Relaxed structures from a DFT study of interstitial N at the perfect screw dislocation in Si (Fd-3m)

They can include metastable forms and reference structures, such as a clean host or a free molecule. Learned potentials proposed many of the starting structures, and made any amorphous part.

The defect in the dipole's cell (NSi576, charge -1), relaxed in r2SCAN:
577
Lattice="20.3435 -18.8596 1.9249 19.8426 18.8596 -1.9245 0 0 15.3992" pbc="T T T"
Si 28.891 9.824 -0.949
Si 13.282 8.962 -0.702
Si 26.657 9.078 -0.728
Si 13.28 6.606 -0.632
Si 15.5 9.774 -0.557
Si 24.408 13.014 -0.57
Si 17.767 5.876 -0.463
Si 24.447 5.921 -0.529
Si 19.986 6.682 -0.45
Si 19.973 9.039 -0.493
Si 22.195 9.845 -0.532
Si 15.494 12.133 -0.527
Si 22.185 12.204 -0.481
Si 17.713 12.935 -0.445
Si 17.799 3.521 -0.322
Si 17.686 15.291 -0.313
Si 19.898 16.106 -0.287
Si 13.578 -0.452 0.049
Si 15.745 0.362 -0.03
Si 32.219 0.422 0.019
Si 39.029 0.386 0.017
Si 19.829 18.458 -0.039
Si 5.587 0.439 0.085
Si 24.693 -3.486 0.391
Si 13.51 -2.81 0.36
Si 5.482 2.782 0.361
Si 34.532 3.51 0.411
Si 26.937 -2.701 0.522
Si 29.051 0.7 0.478
Si 11.323 -3.697 0.647
Si 32.309 2.743 0.572
Si 7.717 3.502 0.609
Si 11.309 -6.015 0.723
Si 7.711 5.875 0.703
Si 29.135 -6.692 0.828
Si 30.018 6.691 0.861
Si 30.023 9.046 0.931
Si 9.055 -6.678 1.049
Si 9.927 6.643 1.047
Si 9.926 9.005 0.964
Si 31.344 -5.882 1.148
Si 31.319 -3.495 1.213
Si 27.762 6.037 1.192
Si 12.158 9.764 1.175
Si 25.544 9.857 1.244
Si 12.208 2.674 1.347
Si 27.74 3.726 1.281
Si 14.413 5.839 1.338
Si 25.542 12.221 1.305
Si 6.759 -2.663 1.382
Si 16.634 6.645 1.436
Si 23.329 6.706 1.405
Si 16.625 9.002 1.385
Si 23.319 9.065 1.376
Si 18.846 9.807 1.431
Si 14.369 12.92 1.383
Si 4.539 -3.484 1.505
Si 33.553 -2.775 1.515
Si 25.585 2.776 1.525
Si 14.431 3.482 1.488
Si 21.11 5.902 1.482
Si 18.833 12.163 1.474
Si 21.051 12.969 1.467
Si 10.288 -0.548 1.606
Si 18.926 2.736 1.636
Si 21.138 3.545 1.612
Si 21.02 15.323 1.608
Si 25.616 0.399 1.751
Si 23.417 -0.373 1.896
Si 33.446 -0.427 1.853
Si 2.18 0.416 1.912
Si 12.41 0.352 1.884
Si 19.004 0.385 1.899
Si 35.678 0.37 1.933
Si 16.796 -0.431 1.952
Si 6.671 -0.34 2.031
Si 19.146 -16.122 2.189
Si 21.359 -15.307 2.207
Si 21.303 -3.532 2.203
Si 16.844 -2.782 2.183
Si 23.517 -2.717 2.244
Si 21.344 -12.952 2.336
Si 19.101 -6.692 2.338
Si 21.319 -5.887 2.346
Si 14.629 -3.584 2.29
Si 35.652 2.717 2.281
Si 4.356 3.572 2.286
Si 16.887 -12.203 2.381
Si 23.563 -12.15 2.408
Si 16.883 -9.847 2.428
Si 23.567 -9.792 2.439
Si 19.104 -9.048 2.383
Si 14.638 -5.937 2.421
Si 14.665 -12.994 2.476
Si 25.797 -6.63 2.508
Si 10.155 -2.77 2.514
Si 12.417 -9.078 2.63
Si 25.787 -8.987 2.574
Si 12.422 -6.731 2.635
Si 28.056 -3.505 2.574
Si 31.144 3.536 2.599
Si 28.035 -5.873 2.697
Si 8.814 2.862 2.656
Si 31.149 5.889 2.724
Si 8.708 0.557 2.934
Si 28.831 0.628 2.933
Si 28.891 9.842 2.911
Si 7.933 -5.861 3.041
Si 11.061 5.841 3.039
Si 32.498 -6.74 3.076
Si 28.894 2.932 3.141
Si 13.279 8.989 3.146
Si 7.944 -3.493 3.159
Si 30.252 -2.748 3.194
Si 11.064 3.476 3.181
Si 13.287 6.627 3.22
Si 26.655 6.744 3.17
Si 26.657 9.095 3.155
Si 24.444 5.925 3.326
Si 15.502 9.782 3.292
Si 22.191 9.839 3.315
Si 15.49 12.14 3.321
Si 24.403 13.003 3.27
Si 34.689 -3.581 3.432
Si 24.466 3.564 3.445
Si 17.76 5.868 3.384
Si 19.981 6.676 3.395
Si 19.97 9.034 3.355
Si 22.181 12.197 3.367
Si 17.71 12.942 3.405
Si 36.906 -2.78 3.55
Si 3.387 -2.717 3.487
Si 15.572 2.694 3.47
Si 17.788 3.511 3.523
Si 17.681 15.299 3.538
Si 22.255 2.766 3.559
Si 19.894 16.108 3.566
Si 26.78 -0.324 3.712
Si 3.232 -0.377 3.825
Si 20.128 -0.398 3.846
Si 36.86 -0.425 3.8
Si 15.618 0.354 3.827
Si 22.326 0.414 3.803
Si 39.069 0.385 3.847
Si 19.824 18.458 3.839
Si 13.391 -0.459 3.931
Si 5.4 0.434 3.901
Si 32.503 0.369 3.907
Si 22.487 -16.094 4.105
Si 17.966 -3.564 4.123
Si 20.179 -2.75 4.097
Si 18.027 -15.34 4.15
Si 24.652 -3.481 4.234
Si 13.497 -2.802 4.209
Si 30.392 -0.544 4.187
Si 5.469 2.792 4.211
Si 18.007 -12.982 4.284
Si 24.686 -12.934 4.335
Si 20.228 -12.177 4.271
Si 20.225 -9.819 4.31
Si 22.448 -9.015 4.349
Si 15.763 -6.717 4.334
Si 22.447 -6.655 4.296
Si 17.982 -5.918 4.256
Si 26.872 -2.657 4.344
Si 34.517 3.498 4.267
Si 13.542 -12.221 4.449
Si 15.763 -9.072 4.369
Si 24.67 -5.846 4.388
Si 32.294 2.698 4.413
Si 26.91 -12.156 4.504
Si 13.544 -9.871 4.51
Si 26.912 -9.8 4.514
Si 11.262 -3.519 4.461
Si 7.656 3.679 4.494
Si 11.268 -5.893 4.559
Si 7.669 5.997 4.566
Si 29.151 -6.695 4.683
Si 30.013 6.68 4.711
Si 29.143 -9.053 4.759
Si 9.931 9.013 4.813
Si 30.018 9.038 4.779
Si 9.05 -6.657 4.909
Si 9.924 6.656 4.89
Si 31.401 -6.02 4.994
Si 12.164 9.757 5.048
Si 31.414 -3.696 5.053
Si 27.79 5.93 5.055
Si 25.527 9.885 5.099
Si 6.766 -2.695 5.204
Si 12.219 2.643 5.225
Si 27.79 3.57 5.16
Si 14.415 5.823 5.184
Si 16.625 9 5.233
Si 23.312 9.067 5.226
Si 25.526 12.237 5.163
Si 14.379 12.912 5.246
Si 4.542 -3.5 5.344
Si 14.441 3.462 5.341
Si 21.101 5.906 5.331
Si 16.635 6.639 5.286
Si 23.319 6.708 5.255
Si 18.847 9.806 5.28
Si 18.834 12.165 5.322
Si 21.055 12.973 5.316
Si 33.593 -2.806 5.377
Si 25.576 2.792 5.385
Si 8.686 0.526 5.457
Si 18.916 2.737 5.482
Si 21.127 3.55 5.461
Si 21.024 15.33 5.458
Si 25.679 0.442 5.647
Si 6.563 -0.373 5.738
Si 33.659 -0.449 5.732
Si 18.989 0.384 5.723
Si 16.796 -0.432 5.755
Si 23.461 -0.368 5.752
Si 2.188 0.413 5.812
Si 35.823 0.364 5.792
Si 12.31 0.321 5.878
Si 19.161 -16.123 6.034
Si 16.836 -2.782 6.024
Si 21.373 -15.315 6.053
Si 14.624 -3.589 6.135
Si 21.299 -3.528 6.058
Si 23.513 -2.713 6.104
Si 35.672 2.706 6.121
Si 4.354 3.569 6.142
Si 21.353 -12.958 6.184
Si 16.884 -12.206 6.233
Si 19.103 -9.047 6.235
Si 19.099 -6.691 6.191
Si 21.319 -5.884 6.198
Si 14.662 -13.004 6.336
Si 23.572 -12.157 6.258
Si 16.881 -9.849 6.28
Si 23.567 -9.801 6.287
Si 14.637 -5.942 6.263
Si 25.794 -9.021 6.417
Si 12.412 -6.721 6.437
Si 25.789 -6.658 6.35
Si 28.008 -3.507 6.385
Si 8.82 2.748 6.362
Si 12.409 -9.076 6.453
Si 28.014 -5.875 6.533
Si 10.165 -2.879 6.509
Si 31.122 3.492 6.452
Si 31.135 5.862 6.568
Si 30.366 -0.586 6.678
Si 10.271 -0.575 6.784
Si 28.888 9.831 6.757
Si 7.915 -5.855 6.901
Si 30.257 -2.901 6.899
Si 11.044 5.834 6.879
Si 32.51 -6.752 6.971
Si 7.915 -3.491 7.038
Si 11.032 3.469 7.002
Si 26.647 6.749 6.981
Si 13.289 8.946 6.991
Si 26.652 9.093 6.982
Si 28.906 2.782 7.074
Si 13.284 6.595 7.063
Si 15.501 9.77 7.144
Si 24.406 13.015 7.134
Si 17.767 5.875 7.237
Si 24.438 5.933 7.174
Si 19.972 9.04 7.208
Si 22.194 9.845 7.168
Si 15.494 12.131 7.179
Si 22.183 12.204 7.22
Si 34.706 -3.591 7.301
Si 3.401 -2.72 7.332
Si 15.59 2.704 7.332
Si 24.453 3.577 7.305
Si 19.986 6.682 7.251
Si 17.712 12.935 7.259
Si 36.915 -2.784 7.414
Si 22.243 2.769 7.406
Si 17.801 3.52 7.38
Si 17.681 15.291 7.398
Si 19.893 16.104 7.42
Si 32.385 0.321 7.601
Si 22.298 0.416 7.636
Si 3.351 -0.378 7.692
Si 20.093 -0.4 7.685
Si 26.65 -0.374 7.685
Si 36.872 -0.434 7.7
Si 15.751 0.363 7.672
Si 39.057 0.386 7.721
Si 19.814 18.454 7.684
Si 13.582 -0.451 7.751
Si 5.581 0.437 7.787
Si 20.165 -2.751 7.947
Si 28.76 0.551 7.931
Si 22.484 -16.093 7.967
Si 18.038 -15.337 7.993
Si 17.953 -3.561 7.972
Si 18.013 -12.983 8.13
Si 20.231 -12.179 8.116
Si 22.441 -6.665 8.145
Si 17.972 -5.918 8.106
Si 24.645 -3.507 8.085
Si 13.513 -2.809 8.061
Si 5.479 2.78 8.061
Si 34.52 3.473 8.1
Si 24.687 -12.935 8.195
Si 20.225 -9.824 8.157
Si 15.754 -9.077 8.22
Si 22.445 -9.022 8.196
Si 15.752 -6.72 8.185
Si 24.663 -5.866 8.234
Si 26.863 -2.7 8.217
Si 32.303 2.652 8.228
Si 13.524 -12.222 8.298
Si 11.324 -3.695 8.348
Si 7.714 3.499 8.308
Si 26.903 -12.139 8.402
Si 13.525 -9.857 8.356
Si 26.907 -9.79 8.391
Si 11.309 -6.013 8.424
Si 7.708 5.871 8.4
Si 29.143 -6.688 8.523
Si 29.144 -9.05 8.607
Si 30.015 6.68 8.558
Si 30.022 9.039 8.629
Si 9.925 6.636 8.742
Si 9.925 8.995 8.658
Si 9.055 -6.673 8.752
Si 31.371 -5.95 8.847
Si 31.371 -3.592 8.902
Si 27.765 6.008 8.882
Si 12.166 9.727 8.872
Si 12.209 2.675 9.048
Si 27.758 3.687 8.962
Si 14.413 5.84 9.041
Si 25.542 9.862 8.952
Si 25.541 12.224 9.01
Si 6.757 -2.662 9.083
Si 16.635 6.643 9.137
Si 23.327 6.71 9.112
Si 16.624 9 9.086
Si 23.317 9.068 9.078
Si 18.845 9.806 9.133
Si 14.365 12.911 9.092
Si 4.536 -3.482 9.207
Si 33.575 -2.803 9.224
Si 25.574 2.792 9.23
Si 14.431 3.482 9.19
Si 21.109 5.904 9.185
Si 18.831 12.162 9.177
Si 21.05 12.968 9.169
Si 10.289 -0.546 9.306
Si 18.927 2.736 9.341
Si 21.139 3.547 9.322
Si 21.017 15.322 9.312
Si 33.478 -0.452 9.536
Si 25.519 0.431 9.545
Si 23.353 -0.379 9.618
Si 2.169 0.411 9.624
Si 12.412 0.353 9.584
Si 19.014 0.387 9.613
Si 35.696 0.356 9.627
Si 16.803 -0.429 9.659
Si 6.669 -0.339 9.732
Si 19.152 -16.122 9.89
Si 21.363 -15.309 9.907
Si 21.29 -3.538 9.906
Si 16.845 -2.782 9.887
Si 21.344 -12.954 10.035
Si 19.093 -6.699 10.037
Si 21.311 -5.894 10.045
Si 14.631 -3.585 9.992
Si 23.5 -2.723 9.951
Si 35.647 2.703 9.977
Si 4.351 3.566 9.987
Si 16.879 -12.218 10.079
Si 23.562 -12.155 10.108
Si 16.876 -9.859 10.127
Si 23.563 -9.798 10.138
Si 19.098 -9.056 10.082
Si 14.638 -5.939 10.123
Si 14.656 -13.022 10.173
Si 25.786 -6.644 10.204
Si 10.156 -2.768 10.215
Si 12.415 -9.083 10.329
Si 25.782 -8.997 10.272
Si 12.421 -6.735 10.335
Si 28.024 -3.522 10.25
Si 31.153 3.488 10.263
Si 28.021 -5.886 10.386
Si 28.8 0.547 10.395
Si 8.812 2.864 10.356
Si 31.151 5.854 10.406
Si 8.707 0.559 10.633
Si 28.893 9.839 10.607
Si 7.932 -5.857 10.743
Si 11.059 5.842 10.739
Si 32.512 -6.792 10.774
Si 30.255 -2.855 10.807
Si 28.921 2.843 10.79
Si 7.945 -3.49 10.859
Si 11.062 3.477 10.88
Si 13.285 6.627 10.926
Si 26.668 6.722 10.867
Si 13.277 8.988 10.858
Si 26.664 9.08 10.852
Si 24.448 5.93 11.032
Si 15.501 9.779 10.995
Si 22.191 9.839 11.018
Si 15.488 12.137 11.027
Si 24.403 13.005 10.973
Si 17.761 5.868 11.086
Si 19.98 6.677 11.098
Si 19.969 9.034 11.056
Si 22.182 12.197 11.068
Si 17.707 12.941 11.109
Si 34.677 -3.587 11.16
Si 3.384 -2.717 11.19
Si 15.573 2.697 11.173
Si 17.789 3.512 11.226
Si 24.476 3.575 11.161
Si 17.676 15.298 11.246
Si 36.892 -2.785 11.265
Si 22.266 2.767 11.267
Si 19.889 16.107 11.27
Si 26.81 -0.345 11.408
Si 3.23 -0.378 11.531
Si 36.796 -0.435 11.543
Si 15.62 0.356 11.53
Si 19.811 18.457 11.544
Si 30.388 -0.63 11.595
Si 13.392 -0.458 11.632
Si 20.143 -0.396 11.569
Si 5.399 0.434 11.605
Si 22.345 0.418 11.553
Si 32.473 0.373 11.563
Si 39.021 0.376 11.57
Si 22.482 -16.099 11.808
Si 18.021 -15.347 11.848
Si 17.97 -3.564 11.827
Si 20.184 -2.75 11.807
Si 24.653 -3.494 11.931
Si 13.498 -2.801 11.909
Si 5.468 2.792 11.912
Si 18.003 -12.989 11.982
Si 24.68 -12.942 12.036
Si 20.223 -12.183 11.97
Si 20.22 -9.825 12.009
Si 22.441 -9.023 12.048
Si 15.763 -6.721 12.035
Si 22.44 -6.663 11.994
Si 17.983 -5.92 11.958
Si 34.509 3.489 11.964
Si 13.538 -12.236 12.143
Si 15.761 -9.079 12.068
Si 24.661 -5.861 12.087
Si 26.875 -2.684 12.051
Si 32.286 2.697 12.104
Si 26.905 -12.166 12.203
Si 13.541 -9.883 12.207
Si 26.904 -9.814 12.212
Si 11.263 -3.52 12.161
Si 7.655 3.68 12.195
Si 11.268 -5.894 12.258
Si 7.668 5.997 12.267
Si 29.136 -6.72 12.374
Si 30.023 6.666 12.396
Si 29.136 -9.071 12.452
Si 9.927 9.015 12.514
Si 30.021 9.027 12.47
Si 9.051 -6.659 12.607
Si 9.922 6.659 12.591
Si 31.396 -6.073 12.67
Si 31.393 -3.766 12.704
Si 27.815 5.882 12.739
Si 27.832 3.504 12.839
Si 12.155 9.773 12.756
Si 25.531 9.878 12.794
Si 6.768 -2.693 12.904
Si 12.218 2.645 12.925
Si 14.412 5.827 12.889
Si 16.624 8.999 12.934
Si 23.314 9.066 12.927
Si 25.529 12.231 12.86
Si 14.368 12.918 12.945
Si 4.544 -3.499 13.045
Si 14.438 3.466 13.044
Si 21.104 5.906 13.032
Si 16.633 6.64 12.987
Si 23.322 6.708 12.959
Si 18.847 9.806 12.98
Si 18.836 12.164 13.022
Si 21.056 12.972 13.016
Si 33.534 -2.811 13.087
Si 25.607 2.775 13.084
Si 8.688 0.529 13.155
Si 18.92 2.737 13.184
Si 21.133 3.551 13.164
Si 21.029 15.329 13.155
Si 6.567 -0.371 13.438
Si 18.991 0.386 13.433
Si 25.805 0.438 13.383
Si 33.459 -0.458 13.49
Si 16.798 -0.433 13.458
Si 23.549 -0.36 13.485
Si 35.68 0.343 13.532
Si 2.179 0.413 13.514
Si 12.307 0.322 13.577
Si 19.143 -16.132 13.739
Si 16.838 -2.782 13.726
Si 21.358 -15.326 13.755
Si 14.625 -3.59 13.835
Si 21.32 -3.521 13.763
Si 23.543 -2.708 13.812
Si 35.644 2.699 13.829
Si 4.351 3.568 13.843
Si 21.34 -12.972 13.884
Si 16.881 -12.209 13.931
Si 19.104 -9.046 13.935
Si 19.105 -6.689 13.892
Si 21.327 -5.88 13.899
Si 29.743 -0.877 13.875
Si 14.659 -13.01 14.033
Si 23.558 -12.176 13.959
Si 16.882 -9.85 13.98
Si 23.548 -9.825 13.987
Si 25.753 -6.711 14.047
Si 14.638 -5.943 13.962
Si 12.41 -9.079 14.149
Si 25.771 -9.059 14.117
Si 12.413 -6.724 14.135
Si 27.951 -3.637 14.072
Si 8.822 2.75 14.062
Si 27.967 -5.969 14.232
Si 10.165 -2.88 14.208
Si 31.138 3.532 14.159
Si 31.149 5.889 14.265
Si 30.176 -3.048 14.512
Si 10.27 -0.576 14.482
Si 7.917 -5.857 14.599
Si 11.043 5.839 14.581
Si 32.492 -6.73 14.68
Si 7.915 -3.493 14.737
Si 11.032 3.473 14.702
Si 26.659 6.728 14.663
Si 28.932 2.844 14.823
Si 34.682 -3.584 14.997
Si 3.404 -2.718 15.03
Si 15.589 2.703 15.029
Si 24.471 3.563 14.996
Si 36.896 -2.781 15.115
Si 22.257 2.764 15.103
N 30.526 0.057 15.175
Si 26.997 -0.367 15.349
Si 22.324 0.411 15.335
Si 3.359 -0.376 15.386
Si 20.111 -0.399 15.385
Si 36.831 -0.43 15.397
Si 20.175 -2.749 15.647
Si 22.479 -16.094 15.667
Si 18.018 -15.347 15.696
Si 17.961 -3.558 15.671
Si 18.004 -12.988 15.831
Si 20.224 -12.182 15.816
Si 22.453 -6.656 15.847
Si 17.977 -5.914 15.805
Si 24.685 -12.937 15.895
Si 20.225 -9.823 15.858
Si 15.76 -9.069 15.919
Si 22.447 -9.018 15.897
Si 15.757 -6.714 15.884
Si 24.679 -5.854 15.933
Si 13.535 -12.205 15.997
Si 26.902 -12.14 16.104
Si 13.532 -9.845 16.054
Si 26.905 -9.791 16.093
Si 29.144 -9.05 16.313
